Relaxed structures: amorphous SiO2/HfO2 with an oxide layer of 75% Sc and 25% W

Each slab has the added oxide between SiO2 below and HfO2 above. Learned potentials melted, quenched and relaxed it. DFT then relaxed only its middle, for up to 12 steps.

A slab (Hf24O111Sc6Si24W2), relaxed in r2SCAN:
167
Lattice="10.5 0 0 0 10.5 0 0 0 29" pbc="T T F"
O 2.17 0.05 5.134
O 9.89 1.242 5.093
O 4.675 0.869 5.159
O 7.197 1.579 5.336
O 4.207 8.718 5.495
O 5.341 3.475 5.614
Si 0.76 0.581 5.787
Si 3.661 10.243 5.764
Si 5.706 1.906 5.879
O 4.379 6.017 5.873
O 2.787 3.875 5.976
Si 8.631 1.666 6.086
Si 4.265 4.461 6.328
Si 4.683 7.5 6.486
O 0.191 9.733 6.493
O 0.354 4.46 6.644
O 1.183 1.843 6.712
O 8.65 3.185 6.676
O 6.298 7.531 6.747
Si 1.56 3.396 6.923
O 8.454 5.859 7.05
O 8.646 0.603 7.329
Si 9.352 4.511 7.279
O 3.704 10.429 7.389
O 5.608 1.663 7.496
Si 7.62 7.162 7.635
O 8.622 8.437 7.631
Si 9.533 9.768 7.636
O 3.813 7.754 7.842
O 4.452 4.374 7.952
Si 4.726 0.668 8.419
O 2.054 3.38 8.468
O 9.582 4.357 8.875
O 10.498 9.912 8.927
Si 3.205 4.404 9.043
O 2.503 5.891 9.095
O 6.98 6.782 9.067
O 5.785 10.105 9.066
Si 3.124 7.373 9.264
O 3.988 1.429 9.626
O 1.907 8.354 9.845
O 4.448 7.295 10.229
Si 0.948 9.687 10.218
Si 9.616 3.6 10.329
Si 6.06 7.124 10.358
O 9.44 1.975 10.453
O 3.779 4.067 10.477
Si 6.209 9.961 10.637
O 2.092 0.183 10.806
O 7.537 0.333 10.926
O 6.663 8.47 10.992
Si 3.583 0.771 11.065
O 0.549 3.848 11.076
O 8.398 4.255 11.192
O 10.207 10.008 11.307
Si 9.051 0.682 11.387
O 6.352 5.962 11.405
O 4.799 10.238 11.404
Si 7.236 4.848 12.114
O 3.607 1.759 12.342
Sc 4.084 3.733 12.317
O 6.127 3.794 12.617
Si 0.848 4.047 12.657
O 8.93 1.043 13.003
O 2.351 4.479 13.088
O 10.304 5.166 13.096
O 6.277 0.808 13.64
O 7.787 5.406 13.579
O 0.642 2.796 13.674
O 4.304 6.72 14.093
O 0.533 9.582 14.073
O 3.821 9.568 14.134
Si 7.738 1.13 14.172
Si 9.296 5.669 14.231
O 9.719 7.226 14.247
Sc 0.551 0.977 14.53
Hf 4.427 1.077 14.498
O 4.346 3.232 14.471
Sc 6.211 4.014 14.723
O 7.768 2.667 14.768
Si 0.281 8.252 14.882
Sc 2.33 3.431 15.034
W 3.612 8.015 14.992
O 2.455 1.416 15.06
O 1.776 7.621 15.223
O 7.265 8.475 15.181
O 8.359 0.264 15.42
O 9.37 4.902 15.637
O 5.317 1.292 16.192
O 10.435 1.694 16.295
O 6.109 5.095 16.272
O 10.01 8.599 16.307
Sc 8.941 3.119 16.389
O 4.537 8.244 16.466
W 8.15 9.113 16.48
O 1.689 4.197 16.7
O 7.645 7.7 17.637
O 6.955 10.11 17.703
O 7.32 3.025 17.78
O 1.928 6.784 18.049
O 4.572 3.17 18.107
Hf 5.77 4.813 18.145
O 1.6 10.121 18.067
O 9.451 10.19 18.107
Hf 0.335 1.2 18.23
Hf 5.709 1.413 18.163
O 9.956 3.285 18.21
Hf 0.713 5.097 18.177
O 9.894 6.627 18.19
O 4.502 10.21 18.284
O 4.842 6.611 18.352
Hf 5.641 8.488 18.401
Sc 0.602 8.359 18.474
O 1.972 1.697 19.388
O 7.314 5.085 19.388
Hf 8.463 3.25 19.608
O 2.02 4.798 19.648
Hf 3.189 6.696 19.631
Hf 8.501 6.791 19.596
Hf 3.007 10.224 19.618
O 7.17 1.413 19.695
Hf 3.298 3.195 19.716
Hf 8.239 10.194 19.712
O 2.006 8.441 19.944
O 7.099 8.483 19.887
O 9.727 1.428 20.039
O 4.468 1.466 20.094
O 4.527 4.886 20.121
O 9.712 4.954 20.131
O 4.452 8.45 20.079
O 9.712 8.475 20.095
O 8.576 10.202 21.75
O 3.334 3.198 21.755
O 8.585 3.191 21.751
O 3.327 6.707 21.759
O 8.579 6.702 21.752
O 3.325 10.205 21.756
O 0.613 3.199 21.944
O 5.862 3.2 21.943
O 0.605 6.701 21.951
O 5.854 6.702 21.953
O 0.603 10.202 21.95
O 5.853 10.201 21.952
Hf 4.741 1.452 22.239
Hf 9.991 1.451 22.236
Hf 4.745 4.949 22.24
Hf 9.996 4.947 22.234
Hf 4.739 8.453 22.244
Hf 9.99 8.452 22.236
Hf 2.078 3.199 23.338
Hf 7.33 3.196 23.334
Hf 2.076 6.702 23.341
Hf 7.329 6.699 23.337
Hf 2.074 10.203 23.34
Hf 7.326 10.2 23.337
O 8.619 1.446 23.709
O 3.369 1.452 23.713
O 8.624 4.946 23.703
O 3.373 4.95 23.709
O 3.368 8.457 23.716
O 8.62 8.451 23.707
O 0.927 1.455 23.765
O 6.179 1.453 23.764
O 0.932 4.949 23.764
O 6.185 4.948 23.764
O 0.927 8.452 23.764
O 6.18 8.451 23.767

A slab (Hf24O111Sc6Si24W2), relaxed in r2SCAN:
167
Lattice="10.5 0 0 0 10.5 0 0 0 29" pbc="T T F"
O 2.688 8.373 5.091
O 5.634 8.903 5.13
O 8.114 7.74 5.188
O 8.917 5.226 5.423
O 0.233 7.231 5.412
O 9.83 2.774 5.635
O 7.098 3.295 5.839
O 2.514 5.866 5.761
Si 4.132 8.754 5.793
O 1.936 1.716 5.911
Si 9.237 6.753 5.851
Si 1.753 7.309 5.938
Si 7.04 8.724 5.935
O 4.581 2.198 6.1
Si 8.638 3.799 6.136
O 4.945 4.82 6.081
O 7.721 10.191 6.154
O 3.812 10.216 6.4
O 10.269 0.332 6.507
Si 0.407 1.832 6.463
Si 5.612 3.394 6.505
Si 3.354 1.25 6.612
Si 3.883 5.871 6.656
O 4.424 7.41 6.681
Si 8.854 0.055 7.266
O 9.16 6.843 7.474
O 6.888 8.104 7.456
O 1.863 7.658 7.558
O 8.757 3.938 7.763
O 0.353 2.418 8.001
O 8.46 1.379 8.116
O 5.71 3.415 8.109
O 3.043 1.366 8.18
O 3.432 5.638 8.211
Si 8.254 7.881 8.328
O 9.001 9.326 8.311
Si 9.342 2.672 8.594
Si 2.546 6.866 8.836
O 3.258 8.095 9.552
Si 3.491 1.477 9.722
Si 5.624 3.789 9.706
O 7.777 7.24 9.712
O 1.521 6.1 9.816
O 5.665 5.471 9.908
O 4.298 2.851 10.065
O 4.174 0.042 10.203
O 9.396 2.864 10.176
Si 6.439 6.793 10.529
O 2.129 1.783 10.555
Si 4.087 8.949 10.625
O 5.503 8.139 10.692
O 6.65 3.255 10.803
Si 1.261 5.615 11.328
O 10.284 4.981 11.449
Si 9.697 3.481 11.639
O 2.244 4.326 11.733
Si 1.989 2.714 11.861
O 7.066 6.455 11.986
O 3.256 8.85 12.015
O 1.383 6.951 12.226
O 0.404 2.517 12.305
Sc 6.709 3.119 12.788
O 8.602 3.427 12.753
Si 1.96 8.341 12.863
O 2.633 1.86 13.082
O 0.949 9.586 13.099
Si 6.536 6.177 13.477
O 5.974 4.714 13.644
O 5.861 1.388 13.664
O 5.323 7.259 13.716
Sc 0.883 0.895 13.855
O 2.497 7.827 14.326
Sc 3.995 1.34 14.512
O 4.426 9.735 14.493
O 7.687 6.577 14.595
O 10.393 6.86 14.948
Si 6.741 1.22 15.042
O 7.525 2.623 15.075
O 3.836 3.159 15.119
W 4.483 8.091 15.117
O 7.759 10.489 15.113
O 2.282 0.56 15.404
O 10.121 1.317 15.391
O 3.764 6.321 15.806
W 8.965 6.621 15.958
Hf 1.67 7.064 16.144
O 1.494 4.999 16.25
O 5.69 1.176 16.318
Sc 8.999 2.944 16.267
O 8.833 4.86 16.256
O 5.813 8.191 16.252
O 0.721 9.144 16.305
Hf 9.3 10.15 16.348
Hf 3.469 4.421 16.422
O 8.526 8.321 16.503
O 3.147 8.689 16.612
Si 2.126 9.946 16.556
O 10.353 6.639 17.527
O 7.702 2.861 17.948
O 4.868 4.052 17.865
O 2.369 0.226 17.988
O 10.189 0.388 17.997
O 10.285 3.267 18.028
O 7.799 10.351 17.959
O 2.366 3.351 18.089
O 2.386 6.52 18.07
O 7.737 6.633 18.076
Sc 6.63 8.489 18.123
Hf 6.331 1.318 18.285
Hf 0.953 5.035 18.349
Hf 1.002 1.738 18.641
Sc 6.186 5.367 18.711
O 5.215 7.17 18.739
O 5.298 9.976 18.721
O 4.811 1.782 19.523
Hf 9.053 6.967 19.618
Hf 8.821 3.297 19.654
Hf 3.753 3.489 19.663
Hf 3.546 6.778 19.683
O 10.116 8.621 19.659
Hf 9.04 10.303 19.7
Hf 3.633 10.428 19.656
O 10.002 5.136 19.751
O 7.544 1.502 20.101
O 10.137 1.668 20.108
O 7.522 4.889 20.133
O 2.218 5.031 20.097
O 2.796 8.636 20.092
O 7.601 8.58 20.058
O 2.363 1.607 20.154
O 4.784 5.114 20.163
O 3.494 3.334 21.782
O 8.746 3.327 21.784
O 3.501 6.827 21.782
O 8.749 6.829 21.781
O 3.499 10.325 21.785
O 8.748 10.326 21.784
O 0.97 3.328 21.979
O 6.22 3.328 21.978
O 0.976 6.83 21.974
O 6.224 6.829 21.981
O 0.973 10.328 21.98
O 6.223 10.327 21.976
Hf 2.086 1.578 22.268
Hf 7.337 1.578 22.268
Hf 2.088 5.079 22.266
Hf 7.336 5.078 22.267
Hf 2.092 8.579 22.268
Hf 7.341 8.578 22.269
Hf 4.749 3.328 23.366
Hf 10 3.327 23.368
Hf 4.754 6.828 23.368
Hf 10.006 6.828 23.363
Hf 4.756 10.326 23.366
Hf 10.004 10.326 23.368
O 3.46 1.584 23.737
O 8.709 1.579 23.741
O 3.457 5.081 23.742
O 8.709 5.081 23.738
O 3.465 8.577 23.742
O 8.715 8.579 23.741
O 0.649 1.577 23.795
O 5.899 1.576 23.791
O 0.65 5.079 23.789
O 5.899 5.077 23.792
O 0.656 8.576 23.791
O 5.906 8.579 23.793

A slab (Hf24O111Sc6Si24W2), relaxed in r2SCAN:
167
Lattice="10.5 0 0 0 10.5 0 0 0 29" pbc="T T F"
O 8.064 9.692 5.089
O 6.904 7.275 5.331
O 8.141 2.042 5.531
O 1.685 6.778 5.601
O 9.667 7.594 5.605
O 1.143 9.414 5.594
O 4.306 6.373 5.727
Si 8.178 8.204 5.795
O 1.596 1.596 5.908
O 2.412 4.269 5.969
Si 8.206 0.493 6.084
Si 0.683 7.931 6.128
O 10.346 3.455 6.283
Si 2.838 5.842 6.254
Si 5.647 7.048 6.383
Si 0.858 0.258 6.476
Si 1.409 3.101 6.542
O 9.749 0.4 6.599
Si 8.802 3.103 6.607
O 8.108 4.556 6.782
O 5.395 8.51 7.112
O 6.993 0.261 7.179
O 7.948 8.412 7.415
O 6.148 6.028 7.531
O 2.857 6.079 7.848
O 0.767 7.976 7.759
Si 6.639 9.309 7.848
O 8.52 2.298 8.004
O 1.36 10.481 7.999
O 1.627 2.932 8.129
Si 7.375 5.182 8.1
O 8.365 6.332 8.848
Si 0.899 9.18 8.85
O 6.852 3.969 9.033
Si 7.66 2.6 9.431
Si 2.757 5.488 9.388
O 9.842 8.897 9.437
O 6.867 9.245 9.434
Si 8.654 7.794 9.535
Si 1.762 3.389 9.633
O 6.692 1.347 9.732
O 3.331 3.954 9.696
O 1.201 4.963 9.724
O 2.027 9.152 9.999
O 4.598 10.275 10.077
O 1.083 2.087 10.298
O 3.391 6.563 10.359
Si 6.183 10.472 10.457
O 8.394 2.997 10.843
Si 3.261 9.783 10.912
O 8.325 7.66 11.071
O 5.812 6.929 11.2
O 2.729 0.6 11.676
Si 4.248 7.048 11.652
Si 1.426 1.57 11.821
O 3.781 8.591 11.87
O 6.711 10.203 11.891
O 7.761 5.313 12.024
Si 7.237 6.845 11.992
Si 8.103 3.752 12.293
O 1.81 3.12 12.353
O 0.247 0.852 12.602
O 4.015 6.164 12.957
O 9.569 3.676 13.13
O 0.864 5.592 13.11
O 0.704 8.305 13.14
O 6.941 3.127 13.236
Si 0.775 4.007 13.223
O 7.104 7.616 13.387
Sc 6.794 9.594 13.814
O 4.923 10.438 14.005
Sc 0.198 10.053 14.121
O 9.307 6.824 14.477
W 0.588 7.11 14.484
O 8.665 10.34 14.484
O 2.08 0.327 14.55
Si 3.964 6.154 14.612
O 1.011 3.442 14.715
O 2.434 6.668 14.97
Hf 6.098 3.369 15.079
O 4.253 4.582 15.086
O 4.366 2.14 15.193
O 5.26 6.889 15.195
W 3.689 0.306 15.277
O 7.649 4.745 15.26
Hf 9.493 3.92 15.448
Sc 7.287 7.032 15.515
O 0.363 8.652 15.616
O 7.038 1.679 15.709
Si 8.32 0.651 15.816
O 9.651 1.847 15.762
O 6.818 9.035 15.842
O 0.17 5.464 15.942
Sc 2.695 3.171 16.009
O 3.913 9.272 16.132
O 3.224 1.117 17.017
O 8.801 0.047 17.226
O 1.356 3.287 17.377
O 6.367 3.687 17.36
O 9.137 7.197 17.437
O 9.26 3.803 17.465
O 6.589 6.912 17.459
Hf 5.389 8.734 17.46
O 0.918 0.164 17.633
O 3.849 3.756 17.572
O 4.069 7.083 17.629
O 5.931 0.189 17.77
Hf 10.332 1.868 17.849
O 1.181 7.218 17.808
Hf 10.393 8.873 17.83
Sc 5.075 1.98 17.981
Hf 5.064 5.395 17.978
Hf 10.359 5.608 17.951
O 3.69 9.194 18.854
Hf 2.455 0.262 19.043
Hf 7.706 3.653 19.046
Sc 7.552 0.153 19.083
O 8.816 1.903 19.116
Hf 7.824 7.243 19.115
Hf 2.686 7.351 19.096
Hf 2.487 3.648 19.151
O 8.943 8.965 19.244
O 8.832 5.435 19.32
O 3.624 1.912 19.431
O 3.601 5.434 19.41
O 6.355 8.726 19.411
O 1.051 1.959 19.542
O 6.364 2.075 19.548
O 1.058 5.207 19.507
O 6.32 5.335 19.54
O 1.193 8.991 19.542
O 2.251 0.16 21.193
O 7.501 0.166 21.2
O 2.251 3.667 21.193
O 7.507 3.663 21.202
O 2.256 7.162 21.193
O 7.506 7.157 21.198
O 4.975 0.165 21.395
O 10.221 0.163 21.385
O 4.977 3.663 21.387
O 10.227 3.667 21.398
O 4.979 7.163 21.395
O 10.228 7.166 21.39
Hf 0.837 1.913 21.673
Hf 6.092 1.915 21.684
Hf 0.842 5.417 21.679
Hf 6.093 5.412 21.681
Hf 0.841 8.916 21.675
Hf 6.089 8.914 21.681
Hf 3.501 0.163 22.78
Hf 8.755 0.162 22.782
Hf 3.503 3.662 22.777
Hf 8.755 3.664 22.788
Hf 3.503 7.162 22.781
Hf 8.757 7.163 22.783
O 2.204 1.913 23.146
O 4.646 1.917 23.206
O 7.457 1.917 23.161
O 9.899 1.909 23.201
O 2.206 5.418 23.156
O 4.648 5.409 23.2
O 7.458 5.413 23.159
O 9.901 5.418 23.206
O 2.208 8.915 23.15
O 4.649 8.912 23.206
O 7.46 8.913 23.152
O 9.902 8.916 23.203

A slab (Hf24O111Sc6Si24W2), relaxed in r2SCAN:
167
Lattice="10.5 0 0 0 10.5 0 0 0 29" pbc="T T F"
O 3.106 8.949 5.097
O 0.48 10.253 5.126
O 5.95 8.423 5.249
O 4.925 0.256 5.578
O 8.492 9.428 5.685
O 8.967 1.576 5.827
Si 4.584 9.181 5.775
Si 1.683 9.349 5.821
O 7.892 6.78 5.924
Si 9.61 0.079 6.005
Si 7.364 8.308 6.093
O 0.907 7.991 6.214
O 6.48 2.259 6.341
O 8.209 4.13 6.517
O 10.202 5.732 6.636
Si 8.014 2.541 6.749
Si 5.309 1.259 6.782
Si 8.597 5.654 6.867
O 2.145 10.183 7.132
O 3.987 2.076 7.151
Si 0.682 6.831 7.292
O 4.511 8.769 7.369
O 10.131 0.107 7.562
O 2.105 6.207 7.664
O 7.072 8.589 7.676
O 5.833 0.377 8.045
Si 1.116 0.447 8.126
O 1.533 2.036 8.111
O 8.243 2.182 8.321
Si 3.064 2.583 8.349
Si 5.747 9.278 8.315
O 3.358 4.165 8.416
O 8.265 6.064 8.417
O 0.012 7.313 8.697
Si 2.675 5.5 8.984
Si 9.101 6.888 9.517
O 1.675 10.265 9.497
Si 8.765 2.024 9.816
O 3.561 2.065 9.773
O 3.82 6.352 9.752
O 5.64 9.035 9.852
O 10.306 1.52 10.001
O 8.081 7.976 10.233
O 1.785 4.887 10.33
O 8.052 0.711 10.436
O 8.572 3.402 10.624
O 9.45 5.915 10.717
O 5.661 1.181 10.828
O 2.903 8.375 10.885
Si 6.658 8.352 10.912
Si 2.271 9.825 10.925
Si 4.161 1.588 11.162
Si 3.959 7.152 11.163
Si 0.442 1.271 11.486
O 5.609 7.254 11.459
O 3.409 0.241 11.6
Si 6.939 0.651 11.574
O 1.576 2.412 11.563
Si 9.002 4.647 11.628
Si 1.469 4.06 11.742
O 0.948 10.229 11.843
O 6.854 9.56 12.026
O 10.466 4.288 12.257
O 4.309 2.645 12.355
O 9.802 1.354 12.599
O 3.466 6.595 12.568
O 7.842 4.913 12.675
O 7.291 1.648 12.801
O 2.433 4.246 13.06
Si 3.76 3.48 13.619
Si 8.666 1.717 13.664
O 8.637 8.775 13.796
O 4.915 4.559 14.058
O 1.075 8.031 14.13
Sc 4.434 6.526 14.21
Sc 10.456 9.82 14.227
O 5.881 0.058 14.316
O 6.026 7.744 14.298
O 8.824 3.096 14.44
Sc 7.047 4.188 14.398
W 7.056 9.184 14.531
O 0.971 0.835 14.724
O 8.689 0.592 14.835
O 3.582 2.513 14.919
O 3.086 6.998 15.61
Sc 5.151 1.276 15.736
O 6.696 2.539 15.824
W 1.357 7.547 15.818
O 7.123 5.278 15.969
Sc 1.988 1.639 16.078
O 3.51 0.128 16.247
O 0.406 6.118 16.177
O 0.158 9.077 16.182
Sc 8.703 2.162 16.338
O 7.247 9.276 16.281
O 0.054 3.037 16.661
O 1.953 8.296 17.646
O 2.633 2.87 17.74
O 5.48 0.647 17.849
Hf 7.027 4.811 17.834
O 8.97 0.611 17.869
Hf 0.102 4.568 17.902
O 1.654 0.471 17.96
O 8.926 5.727 18
O 5.179 5.85 17.97
O 5.327 8.631 17.985
Hf 3.611 9.737 18.03
O 8.291 3.173 18.223
O 1.953 5.446 18.165
O 8.804 8.565 18.163
Hf 0.063 9.624 18.165
Hf 7.092 9.673 18.31
O 5.586 3.387 18.426
Hf 3.744 4.41 18.522
Hf 1.911 1.884 19.442
O 0.239 3.058 19.402
Hf 5.256 1.782 19.514
Hf 9.056 1.83 19.512
Hf 1.875 7.028 19.503
Hf 8.876 7.07 19.528
Hf 5.295 7.205 19.499
O 0.25 8.257 19.638
O 3.501 8.263 19.662
O 3.631 0.474 19.776
O 7.029 8.33 19.831
O 7.139 0.753 19.892
O 7.098 5.763 19.856
O 0.093 0.504 19.959
O 3.593 3.027 20.018
O 0.091 5.763 19.966
O 3.648 5.762 20.044
O 1.863 1.661 21.615
O 5.364 1.661 21.619
O 8.864 1.662 21.619
O 1.865 6.913 21.624
O 5.364 6.909 21.622
O 8.868 6.913 21.621
O 1.868 4.385 21.814
O 5.366 4.382 21.815
O 8.867 4.386 21.819
O 1.867 9.634 21.817
O 5.367 9.632 21.813
O 8.866 9.634 21.815
Hf 0.116 0.248 22.1
Hf 3.618 0.246 22.099
Hf 7.118 0.248 22.102
Hf 0.117 5.5 22.106
Hf 3.617 5.499 22.104
Hf 7.117 5.497 22.103
Hf 1.867 2.91 23.201
Hf 5.366 2.91 23.205
Hf 8.867 2.91 23.204
Hf 1.866 8.163 23.209
Hf 5.366 8.161 23.205
Hf 8.866 8.162 23.206
O 0.116 1.615 23.572
O 3.616 1.615 23.57
O 7.117 1.614 23.576
O 0.119 4.056 23.628
O 3.616 4.056 23.629
O 7.115 4.056 23.631
O 0.115 6.867 23.58
O 3.618 6.865 23.577
O 7.117 6.865 23.575
O 0.116 9.309 23.628
O 3.618 9.307 23.629
O 7.115 9.307 23.63

A slab (Hf24O111Sc6Si24W2), relaxed in r2SCAN:
167
Lattice="10.5 0 0 0 10.5 0 0 0 29" pbc="T T F"
O 5.563 3.87 5.139
O 8.309 4.967 5.153
O 2.836 3.386 5.373
O 0.028 6.51 5.412
O 0.514 9.245 5.528
O 0.252 3.848 5.636
O 1.137 1.319 5.831
Si 7.028 4.199 5.841
Si 9.777 5.136 5.875
O 6.629 0.207 6.033
O 7.637 2.713 6.049
Si 4.324 3.213 6.015
O 9.182 0.542 6.052
O 4.456 1.588 6.144
Si 1.472 2.885 6.109
Si 0.607 7.782 6.242
O 4.326 9.26 6.192
Si 0.201 0.11 6.364
Si 7.81 1.194 6.549
Si 5.103 0.162 6.585
O 2.194 7.564 6.561
O 6.644 5.121 7.136
Si 3.623 8.075 7.131
O 4.559 6.758 7.345
O 4.365 4.037 7.437
O 9.522 5.233 7.462
O 10.154 7.907 7.566
O 1.792 2.909 7.701
Si 5.218 5.362 7.904
O 0.399 10.289 7.985
O 5.194 0.178 8.193
O 7.838 1.337 8.15
O 3.38 8.829 8.557
Si 10.381 8.952 8.798
Si 1.603 3.834 9.026
Si 9.373 4.725 8.956
O 1.689 5.496 8.964
O 8.062 3.816 9.154
Si 4.243 9.97 9.327
O 0.041 3.696 9.389
Si 8.07 2.217 9.498
O 5.508 5.437 9.46
O 0.925 8.041 9.707
O 3.239 0.612 9.799
O 9.605 6.088 9.791
O 9.141 9.283 9.793
Si 0.706 6.446 9.952
O 9.417 1.626 10.109
O 2.512 3.137 10.163
O 5.012 9.297 10.601
O 7.033 2.285 10.794
Si 2.677 1.668 10.868
Si 5.107 5.601 11.001
O 3.528 5.686 11.101
O 1.211 1.091 11.283
O 0.969 5.892 11.439
Si 8.9 9.273 11.419
Si 10.154 1.452 11.538
O 5.819 6.922 11.6
O 5.546 4.261 11.806
Si 5.791 8.544 11.821
O 7.329 9.045 11.776
Si 6.857 3.357 11.991
O 9.342 0.174 12.14
O 3.684 1.722 12.115
Si 2.359 5.641 12.212
O 9.853 8.234 12.175
O 7.987 4.577 12.325
O 10.057 2.685 12.549
O 2.264 4.246 13.001
O 2.554 7.004 13.046
O 5.093 8.766 13.302
O 6.823 2.567 13.405
Sc 0.754 3.381 13.912
Sc 3.6 1.787 14.023
W 8.289 5.235 14.036
Sc 10.237 8.5 14.043
O 9.111 6.768 14.211
O 1.674 1.677 14.407
Hf 3.388 8.139 14.356
Si 6.772 1.806 14.823
O 9.385 4.099 14.784
O 3.453 10.293 14.819
O 1.526 8.601 14.945
O 7.417 0.328 14.992
O 6.79 5.444 14.965
O 3.968 6.12 15.105
O 10.125 10.2 15.094
O 5.25 1.501 15.189
O 1.318 5.169 15.292
O 3.497 3.421 15.567
Sc 5.506 9.949 15.645
Hf 1.528 0.09 15.718
O 7.531 2.628 16.002
W 2.821 4.913 16.147
O 6.843 8.194 16.127
Sc 9.04 0.891 16.283
O 4.239 8.293 16.283
Hf 5.598 6.602 16.372
O 0.453 1.632 16.699
O 6.15 5.013 17.556
O 3.789 5.955 17.566
O 2.26 9.974 17.601
O 5.755 10.235 17.648
O 1.925 4.286 17.724
O 8.919 9.961 17.674
O 9.157 4.531 17.831
Hf 7.4 3.439 17.869
Sc 0.201 3.101 18.086
Hf 7.318 8.769 18.052
O 8.867 1.998 18.216
Hf 3.419 8.201 18.282
O 1.695 7.242 18.442
O 5.68 7.481 18.364
O 8.489 7.37 18.809
O 6.364 2.308 19.048
O 3.633 1.639 19.174
Hf 9.315 0.421 19.449
Hf 2.084 0.474 19.39
Hf 5.343 0.717 19.382
Hf 2.256 5.596 19.387
Hf 5.349 5.696 19.431
Hf 9.089 5.686 19.445
O 0.523 1.757 19.516
O 7.347 4.729 19.85
O 3.767 9.619 19.819
O 7.363 9.934 19.84
O 3.906 4.407 19.898
O 0.385 4.71 19.867
O 3.787 6.951 19.898
O 0.344 9.725 19.909
O 2.089 0.419 21.532
O 5.594 0.417 21.531
O 9.093 0.421 21.532
O 2.098 5.67 21.545
O 5.597 5.669 21.545
O 9.1 5.674 21.551
O 2.093 3.143 21.737
O 5.596 3.142 21.734
O 9.096 3.146 21.74
O 2.098 8.39 21.729
O 5.596 8.388 21.73
O 9.097 8.393 21.738
Hf 0.346 4.261 22.033
Hf 3.846 4.258 22.026
Hf 7.346 4.26 22.031
Hf 0.348 9.508 22.014
Hf 3.847 9.506 22.012
Hf 7.345 9.506 22.016
Hf 2.093 1.668 23.12
Hf 5.594 1.668 23.119
Hf 9.093 1.668 23.121
Hf 2.099 6.923 23.127
Hf 5.597 6.922 23.128
Hf 9.099 6.925 23.134
O 0.341 0.373 23.489
O 3.844 0.375 23.483
O 7.343 0.373 23.488
O 3.844 2.816 23.549
O 0.354 5.627 23.509
O 3.849 5.626 23.5
O 7.347 5.627 23.506
O 0.351 8.071 23.547
O 3.848 8.071 23.548
O 7.345 8.07 23.549
O 0.344 2.814 23.554
O 7.343 2.815 23.553
